Relaxed point defects in ZnCd4Te5 (I-4)

Each is one defect in a periodic cell, named by the atoms that it adds and removes. Nearby atoms may have rearranged, and its site needn't be the most stable one. Unless it was free, the lattice is the bulk crystal's, which may come from another functional.

One Zn vacancy (Cd24Te30Zn5), relaxed in r2SCAN+rVV10:
59
Lattice="0 -10.1532 0 10.1532 0 0 0 0 19.3073" pbc="T T T"
Cd 6.14 -8.124 0.09
Cd 4.014 -2.029 0.09
Te 8.34 -9.264 1.375
Te 1.813 -0.889 1.375
Te 0 -5.077 1.596
Te 4.088 -7.018 1.691
Te 6.066 -3.135 1.691
Cd 2.974 -9.209 3.13
Cd 9.078 -7.214 3.114
Cd 1.075 -2.939 3.114
Cd 7.18 -0.944 3.13
Zn 5.077 -5.077 3.188
Te 7.025 -6.043 4.706
Te 3.128 -4.11 4.706
Te 5.077 0 4.784
Te 0.947 -8.208 4.873
Te 9.206 -1.945 4.873
Cd 6.09 -8.088 6.411
Cd 2.062 -6.11 6.394
Cd 8.092 -4.044 6.394
Cd 4.063 -2.065 6.411
Zn 0 0 6.388
Te 8.208 -9.206 7.934
Te 1.945 -0.947 7.934
Te 0 -5.077 8.032
Te 4.113 -7.018 8.13
Te 6.041 -3.135 8.13
Cd 9.126 -7.153 9.646
Cd 1.028 -3 9.646
Cd 3 -9.126 9.661
Zn 5.077 -5.077 9.654
Cd 7.153 -1.028 9.661
Te 7.018 -6.041 11.178
Te 3.135 -4.113 11.178
Te 5.077 0 11.275
Te 0.947 -8.208 11.374
Te 9.206 -1.945 11.374
Cd 6.11 -8.092 12.914
Cd 2.065 -6.09 12.896
Cd 8.088 -4.063 12.896
Cd 4.044 -2.062 12.914
Zn 0 0 12.919
Te 8.208 -9.206 14.434
Te 1.945 -0.947 14.434
Te 0 -5.077 14.523
Te 4.11 -7.025 14.601
Te 6.043 -3.128 14.601
Zn 5.077 -5.077 16.12
Cd 2.939 -9.078 16.193
Cd 9.209 -7.18 16.177
Cd 0.944 -2.974 16.177
Cd 7.214 -1.075 16.193
Te 7.018 -6.066 17.616
Te 3.135 -4.088 17.616
Te 5.077 0 17.711
Te 0.889 -8.34 17.932
Te 9.264 -1.813 17.932
Cd 2.029 -6.14 19.217
Cd 8.124 -4.014 19.217
